Relaxed structures from a DFT study of these cases:
- the reaction BuPO3H2 → O2P(OH)Bu* + H* (by O-H scission; BuPO3H2 = butylphosphonic acid) on hydroxylated monoclinic ZrO2(-111), with 4.5 bridging OH per nm²
- the reaction OH* + BuPO3H2 → O2P(OH)Bu* + H2O (BuPO3H2 = butylphosphonic acid) on hydroxylated monoclinic ZrO2(-111), with 4.5 bridging OH per nm²
- butylphosphonic acid adsorbed on hydroxylated monoclinic ZrO2(-111), with 4.5 bridging OH per nm²

They can include metastable forms and reference structures, such as a clean host or a free molecule. Learned potentials proposed many of the starting structures, and made any amorphous part.

A slab (C4H21O80PZr36), relaxed in r2SCAN+rVV10 with the first 45 atoms held:
142
Lattice="11.9703 0 0 -4.9808 11.1149 0 0 0 32.5" pbc="T T F"
H 0.136 2.003 6.001
H 6.455 5.707 6.001
H 0.808 9.414 6
H 7.439 2.71 6.131
H 1.79 6.416 6.131
H -3.862 10.115 6.135
O -0.314 2.757 6.399
O 6.005 6.461 6.4
O 0.357 10.167 6.4
O 7.946 3.331 6.665
O 2.297 7.037 6.664
O -3.355 10.739 6.665
O 10.665 0.424 7.316
O 5.014 4.129 7.315
O -0.636 7.834 7.316
O 4.15 0.677 7.63
O 8.146 0.699 7.563
Zr 9.684 2.355 7.648
O -1.501 4.382 7.631
O 2.496 4.404 7.561
Zr 4.033 6.059 7.648
O -3.154 8.109 7.562
O 4.819 8.087 7.63
Zr -1.617 9.764 7.648
Zr 3.741 2.632 8.046
Zr -1.91 6.337 8.046
Zr 4.411 10.042 8.046
Zr 6.226 0.108 8.101
Zr 0.575 3.813 8.1
Zr 6.894 7.518 8.101
O 1.75 2.014 8.175
O 8.07 5.719 8.178
O 2.42 9.424 8.178
Zr 0.501 0.4 8.405
Zr 6.821 4.106 8.405
Zr 1.17 7.811 8.405
O 5.89 2.14 8.743
O 0.24 5.845 8.743
O 6.559 9.55 8.743
O -0.659 2.231 9.026
O 5.661 5.936 9.027
O 0.01 9.641 9.027
O 8.57 3.07 9.241
O 2.919 6.775 9.241
O -2.731 10.48 9.24
O 3.792 3.023 9.979
O -1.854 6.708 9.995
O 4.475 10.437 9.987
O 6.679 0.188 10.31
O 1.033 3.903 10.313
O 7.358 7.603 10.324
O 0.241 0.311 10.541
O 6.566 4.027 10.545
O 0.914 7.724 10.548
Zr -0.09 5.736 10.849
Zr 5.55 2.036 10.85
Zr 6.227 9.443 10.858
O 4.245 0.459 11.025
O -1.408 4.169 11.027
O 4.914 7.883 11.003
Zr -0.272 2.333 11.129
Zr 6.043 6.046 11.175
Zr 0.389 9.747 11.167
Zr 8.613 3.555 11.279
Zr 2.972 7.269 11.258
Zr -2.68 10.954 11.257
O 9.756 1.734 11.441
O 4.095 5.446 11.422
O -1.565 9.126 11.406
Zr 8.424 0.166 11.571
Zr 2.788 3.867 11.588
Zr -2.875 7.562 11.599
O 1.783 1.867 11.87
O 8.1 5.571 11.908
O 2.457 9.299 11.878
O 7.3 1.987 12.079
O 1.659 5.704 12.117
O -4.004 9.4 12.119
O 4.521 2.898 12.42
O -1.099 6.585 12.462
O 5.207 10.319 12.458
O -0.186 2.87 13.149
O 6.107 6.596 13.187
O 0.431 10.175 13.191
O 3.344 7.396 13.396
O -2.319 11.049 13.394
O 8.965 3.622 13.463
O 8.116 0.086 13.69
O 2.448 3.748 13.699
O -3.196 7.454 13.705
Zr 1.561 1.762 14.011
Zr 2.188 9.191 14.019
Zr 7.826 5.498 14.057
O 0.237 0.222 14.244
O 6.572 3.875 14.175
Zr 7.686 2.065 14.329
Zr 2.149 5.811 14.32
O 0.946 7.586 14.306
Zr -3.563 9.49 14.339
Zr 4.57 3.252 14.403
Zr -1.055 6.957 14.408
Zr 5.24 10.746 14.399
O 5.734 1.42 14.618
Zr -1.232 3.56 14.677
O 4.183 5.253 14.756
Zr 4.997 7.302 14.777
O -1.468 8.909 14.819
O 6.466 8.973 14.81
Zr -0.694 10.939 14.773
O 0.221 5.195 14.855
O 9.756 1.657 14.986
O 3.291 1.741 15.132
O -2.313 5.389 15.117
O 3.983 9.227 15.118
O 0.424 2.565 15.738
O 6.703 6.335 15.704
O 1.082 9.999 15.753
O 3.064 6.863 16.045
O -2.694 10.542 16.022
H 0.944 3.187 16.257
H 1.629 10.61 16.259
H 1.837 0.182 16.418
O 7.527 2.5 16.434
H 2.618 7.614 16.454
H 6.905 5.876 16.559
O 5.225 3.593 16.671
H 4.994 4.539 16.689
P 6.707 3.363 17.387
H 5.761 0.616 17.635
O 7.237 4.703 17.738
H 4.383 1.597 18.076
H -0.468 9.662 18.403
C 5.328 1.196 18.457
C 6.267 2.352 18.804
H -1.84 10.647 18.888
H 7.204 1.982 19.231
C -0.88 10.25 19.228
H 5.813 3.015 19.546
C 5.05 0.259 19.624
H 1.015 10.957 19.987
H -1.073 9.573 20.061
H 4.629 0.833 20.456

A slab (C4H21O80PZr36), relaxed in r2SCAN+rVV10 with the first 45 atoms held:
142
Lattice="11.9703 0 0 -4.9808 11.1149 0 0 0 32.5" pbc="T T F"
H 0.136 2.003 6.001
H 6.455 5.707 6.001
H 0.808 9.414 6
H 7.439 2.71 6.131
H 1.79 6.416 6.131
H -3.862 10.115 6.135
O -0.314 2.757 6.399
O 6.005 6.461 6.4
O 0.357 10.167 6.4
O 7.946 3.331 6.665
O 2.297 7.037 6.664
O -3.355 10.739 6.665
O 10.665 0.424 7.316
O 5.014 4.129 7.315
O -0.636 7.834 7.316
O 4.15 0.677 7.63
O 8.146 0.699 7.563
Zr 9.684 2.355 7.648
O -1.501 4.382 7.631
O 2.496 4.404 7.561
Zr 4.033 6.059 7.648
O -3.154 8.109 7.562
O 4.819 8.087 7.63
Zr -1.617 9.764 7.648
Zr 3.741 2.632 8.046
Zr -1.91 6.337 8.046
Zr 4.411 10.042 8.046
Zr 6.226 0.108 8.101
Zr 0.575 3.813 8.1
Zr 6.894 7.518 8.101
O 1.75 2.014 8.175
O 8.07 5.719 8.178
O 2.42 9.424 8.178
Zr 0.501 0.4 8.405
Zr 6.821 4.106 8.405
Zr 1.17 7.811 8.405
O 5.89 2.14 8.743
O 0.24 5.845 8.743
O 6.559 9.55 8.743
O -0.659 2.231 9.026
O 5.661 5.936 9.027
O 0.01 9.641 9.027
O 8.57 3.07 9.241
O 2.919 6.775 9.241
O -2.731 10.48 9.24
O 3.793 3.024 9.98
O -1.853 6.71 9.995
O 4.475 10.438 9.987
O 6.68 0.189 10.309
O 1.033 3.904 10.313
O 7.358 7.604 10.323
O 0.241 0.311 10.54
O 6.566 4.026 10.545
O 0.914 7.724 10.548
Zr 5.551 2.035 10.85
Zr -0.089 5.735 10.849
Zr 6.227 9.442 10.857
O 4.245 0.458 11.019
O -1.408 4.169 11.024
O 4.914 7.883 11.001
Zr -0.272 2.333 11.129
Zr 6.043 6.046 11.176
Zr 0.39 9.747 11.165
Zr 8.613 3.555 11.278
Zr 2.972 7.269 11.259
Zr -2.679 10.955 11.255
O 9.756 1.734 11.441
O 4.096 5.444 11.425
O -1.564 9.127 11.407
Zr 8.424 0.166 11.571
Zr 2.788 3.867 11.588
Zr -2.875 7.562 11.597
O 1.783 1.868 11.869
O 8.101 5.572 11.905
O 2.458 9.299 11.88
O 7.301 1.986 12.079
O 1.659 5.704 12.117
O -4.004 9.4 12.119
O 4.518 2.889 12.422
O -1.1 6.583 12.461
O 5.209 10.319 12.457
O -0.184 2.872 13.149
O 6.106 6.599 13.186
O 0.434 10.188 13.187
O 3.345 7.396 13.396
O -2.32 11.05 13.391
O 8.97 3.626 13.461
O 8.118 0.088 13.69
O 2.45 3.751 13.7
O -3.197 7.453 13.701
Zr 1.564 1.764 14.009
Zr 2.188 9.195 14.022
O 6.568 3.879 14.15
Zr 7.827 5.499 14.055
O 0.241 0.223 14.248
Zr 7.69 2.071 14.327
Zr 2.15 5.812 14.319
O 0.945 7.588 14.296
Zr -3.562 9.49 14.336
Zr 4.576 3.255 14.403
Zr -1.055 6.958 14.405
Zr 5.243 10.747 14.398
O 5.75 1.427 14.649
Zr -1.231 3.562 14.677
O 4.182 5.253 14.767
Zr 4.997 7.305 14.778
O -1.471 8.911 14.809
O 6.467 8.974 14.81
Zr -0.693 10.939 14.769
O 0.222 5.197 14.856
O 9.762 1.655 14.981
O 3.297 1.74 15.127
O -2.312 5.391 15.116
O 3.984 9.229 15.119
O 0.428 2.569 15.737
O 6.706 6.337 15.698
O 1.062 9.99 15.745
O 3.058 6.871 16.043
O -2.686 10.542 16.024
H 0.948 3.194 16.253
H 1.56 10.608 16.291
H 1.842 0.182 16.419
O 7.593 2.604 16.416
H 2.61 7.621 16.452
H 6.9 5.898 16.565
O 5.244 3.577 16.679
H 4.981 4.514 16.714
P 6.736 3.403 17.391
H 5.109 1.072 17.571
O 7.192 4.76 17.778
H 6.69 0.401 17.981
H -1.012 10.02 18.275
C 5.843 0.968 18.382
H 0.556 9.327 18.674
C 6.346 2.352 18.79
C -0.266 9.929 19.068
H 7.243 2.28 19.411
H 5.594 2.887 19.376
C 5.207 0.182 19.522
H 4.372 0.762 19.929
H -0.721 9.377 19.892
H 5.933 0.074 20.335

A slab (C4H23O81PZr36), relaxed in r2SCAN+rVV10 with the first 45 atoms held:
145
Lattice="11.9703 0 0 -4.9808 11.1149 0 0 0 32.5" pbc="T T F"
H 0.136 2.003 6.001
H 6.455 5.707 6.001
H 0.808 9.414 6
H 7.439 2.711 6.131
H 1.79 6.416 6.131
H -3.862 10.115 6.135
O -0.314 2.757 6.399
O 6.005 6.461 6.4
O 0.357 10.167 6.4
O 7.946 3.331 6.665
O 2.297 7.037 6.664
O -3.355 10.739 6.665
O 10.665 0.424 7.316
O 5.014 4.129 7.315
O -0.636 7.834 7.316
O 4.149 0.677 7.63
O 8.146 0.699 7.563
Zr 9.684 2.355 7.648
O -1.501 4.382 7.631
O 2.496 4.404 7.561
Zr 4.033 6.059 7.648
O -3.155 8.109 7.562
O 4.819 8.087 7.63
Zr -1.617 9.764 7.648
Zr 3.741 2.632 8.046
Zr -1.91 6.337 8.046
Zr 4.411 10.042 8.046
Zr 6.226 0.108 8.101
Zr 0.575 3.813 8.1
Zr 6.894 7.518 8.101
O 1.751 2.014 8.175
O 8.07 5.719 8.178
O 2.42 9.424 8.178
Zr 0.501 0.4 8.405
Zr 6.821 4.106 8.405
Zr 1.17 7.811 8.405
O 5.89 2.14 8.743
O 0.24 5.845 8.743
O 6.559 9.55 8.743
O -0.659 2.231 9.026
O 5.661 5.936 9.027
O 0.01 9.641 9.027
O 8.57 3.07 9.241
O 2.919 6.775 9.241
O -2.731 10.48 9.241
O 3.793 3.009 9.994
O -1.852 6.734 9.995
O 4.466 10.417 9.983
O 6.68 0.194 10.303
O 1.033 3.899 10.337
O 7.361 7.599 10.317
O 0.246 0.315 10.544
O 6.564 4.023 10.549
O 0.914 7.725 10.54
Zr 5.554 2.03 10.845
Zr 6.242 9.43 10.843
Zr -0.114 5.756 10.892
O 4.239 0.466 11.024
O -1.406 4.172 11.026
O 4.92 7.874 11.026
Zr 0.4 9.738 11.123
Zr -0.279 2.341 11.167
Zr 6.049 6.049 11.169
Zr 8.617 3.558 11.257
Zr 2.977 7.245 11.25
Zr -2.691 10.96 11.271
O 9.735 1.732 11.395
O 4.092 5.421 11.412
O -1.544 9.155 11.446
Zr 8.43 0.166 11.57
Zr 2.769 3.858 11.6
Zr -2.838 7.564 11.62
O 1.773 1.864 11.906
O 8.109 5.593 11.896
O 2.466 9.274 11.861
O 7.294 1.987 12.101
O 1.657 5.705 12.122
O -4.001 9.391 12.105
O 5.227 10.339 12.423
O 4.537 2.867 12.464
O -1.099 6.621 12.487
O 0.513 10.299 13.126
O -0.24 2.786 13.2
O 6.083 6.504 13.189
O 8.97 3.634 13.374
O 3.335 7.369 13.396
O -2.383 11.071 13.45
O 8.095 0.04 13.678
O 2.435 3.741 13.712
O -3.16 7.488 13.754
Zr 7.827 5.475 14.021
Zr 2.24 9.166 13.99
Zr 1.493 1.779 14.06
Zr 7.795 2.094 14.31
O 6.581 3.882 14.295
Zr 2.078 5.795 14.33
O 0.911 7.647 14.286
Zr 4.587 3.265 14.401
Zr -3.587 9.453 14.377
Zr 5.246 10.661 14.368
O 0.276 0.153 14.46
Zr -1.077 7.028 14.565
Zr -0.586 11.011 14.61
O 6.392 8.852 14.675
O 9.829 1.518 14.775
Zr -1.357 3.56 14.777
O 0.173 5.201 14.786
O 4.183 5.212 14.787
Zr 4.96 7.241 14.78
O 5.863 1.499 14.852
O -1.491 9.17 14.916
O -2.348 5.42 15.04
O 3.317 1.708 15.133
O 3.961 9.182 15.143
O 0.37 2.625 15.774
O 6.733 6.326 15.759
O 1.118 10.075 15.753
O 8.671 3.138 16.029
O 2.963 6.81 16.031
H 1.612 10.835 16.087
H 7.285 6.986 16.201
H 0.876 3.222 16.334
H 8.223 3.894 16.427
H 2.482 7.495 16.511
O -3.561 9.255 16.501
O -0.971 7.084 16.695
H 0.894 9.184 16.984
H 7.578 9.408 16.959
H -2.534 9.148 17.356
O 0.775 8.582 17.793
P -0.664 7.962 17.884
O -1.702 9.082 18.077
H -0.135 5.148 18.189
H 1.297 5.985 18.752
H 0.664 2.913 19.069
C 0.29 5.675 19.05
C -0.567 6.914 19.329
H 2.168 3.702 19.551
H -1.59 6.624 19.587
C 1.155 3.458 19.88
C 0.379 4.72 20.233
H -0.172 7.499 20.164
H -0.632 4.453 20.56
H 1.236 2.78 20.731
H 0.852 5.228 21.079

A slab (H12O78Zr36), relaxed in r2SCAN+rVV10 with the first 45 atoms held:
126
Lattice="11.9703 0 0 -4.9808 11.1149 0 0 0 32.5" pbc="T T F"
H 0.136 2.003 6.001
H 6.455 5.707 6.001
H 0.808 9.414 6
H 7.439 2.711 6.131
H 1.79 6.416 6.131
H -3.862 10.115 6.135
O -0.314 2.757 6.399
O 6.005 6.461 6.4
O 0.357 10.167 6.4
O 7.946 3.331 6.665
O 2.297 7.037 6.664
O -3.355 10.739 6.665
O 10.665 0.424 7.316
O 5.014 4.129 7.315
O -0.636 7.834 7.316
O 4.149 0.677 7.63
O 8.146 0.699 7.563
Zr 9.684 2.355 7.648
O -1.501 4.382 7.631
O 2.496 4.404 7.561
Zr 4.033 6.059 7.648
O -3.155 8.109 7.562
O 4.819 8.087 7.63
Zr -1.617 9.764 7.648
Zr 3.741 2.632 8.046
Zr -1.91 6.337 8.046
Zr 4.411 10.042 8.046
Zr 6.226 0.108 8.101
Zr 0.575 3.813 8.1
Zr 6.894 7.518 8.101
O 1.751 2.014 8.175
O 8.07 5.719 8.178
O 2.42 9.424 8.178
Zr 0.501 0.4 8.405
Zr 6.821 4.106 8.405
Zr 1.17 7.811 8.405
O 5.89 2.14 8.743
O 0.24 5.845 8.743
O 6.559 9.55 8.743
O -0.659 2.231 9.026
O 5.661 5.936 9.027
O 0.01 9.641 9.027
O 8.57 3.07 9.241
O 2.919 6.775 9.241
O -2.731 10.48 9.241
O 3.797 3.013 9.988
O -1.853 6.718 9.988
O 4.467 10.424 9.988
O 6.685 0.196 10.318
O 1.035 3.901 10.318
O 7.355 7.606 10.318
O 0.242 0.316 10.545
O 6.562 4.02 10.546
O 0.911 7.725 10.546
Zr 5.562 2.031 10.844
Zr -0.089 5.736 10.844
Zr 6.231 9.441 10.844
O 4.246 0.464 11.011
O -1.404 4.169 11.011
O 4.916 7.874 11.011
Zr -0.283 2.341 11.171
Zr 6.036 6.045 11.171
Zr 0.386 9.75 11.171
Zr 8.619 3.557 11.262
Zr 2.969 7.262 11.263
Zr -2.681 10.967 11.262
O 9.742 1.726 11.42
O 4.092 5.431 11.421
O -1.559 9.136 11.42
Zr 8.425 0.16 11.586
Zr 2.774 3.864 11.585
Zr -2.876 7.569 11.585
O 1.776 1.875 11.885
O 8.096 5.581 11.885
O 2.446 9.285 11.885
O 7.302 1.995 12.112
O 1.652 5.7 12.112
O -3.999 9.405 12.112
O 4.539 2.881 12.441
O -1.111 6.585 12.441
O 5.209 10.291 12.441
O -0.226 2.837 13.197
O 6.094 6.542 13.197
O 0.444 10.246 13.197
O 8.998 3.662 13.395
O 3.347 7.366 13.395
O -2.303 11.072 13.395
O 8.096 0.05 13.69
O 2.446 3.755 13.69
O -3.205 7.46 13.69
Zr 1.528 1.781 14.024
Zr 7.848 5.486 14.024
Zr 2.198 9.191 14.024
O 0.27 0.179 14.253
Zr 7.766 2.086 14.327
O 6.59 3.883 14.253
Zr 2.116 5.791 14.327
O 0.939 7.588 14.253
Zr -3.534 9.496 14.327
Zr 4.602 3.261 14.379
Zr -1.048 6.966 14.378
Zr 5.272 10.672 14.379
O 9.84 1.516 14.797
Zr -1.349 3.542 14.788
O 4.19 5.221 14.797
Zr 4.971 7.247 14.789
O -1.461 8.926 14.797
Zr -0.68 10.952 14.789
O 5.845 1.494 14.869
O 0.194 5.199 14.868
O 6.515 8.905 14.869
O 3.326 1.764 15.117
O -2.324 5.469 15.116
O 3.996 9.174 15.116
O 0.393 2.563 15.764
O 6.714 6.268 15.764
O 1.063 9.973 15.764
O 8.651 3.141 16.03
O 3 6.846 16.03
O -2.649 10.551 16.03
H 0.902 3.185 16.293
H 7.224 6.893 16.291
H 1.573 10.597 16.292
H 1.88 0.189 16.43
H 8.198 3.892 16.431
H 2.548 7.597 16.431
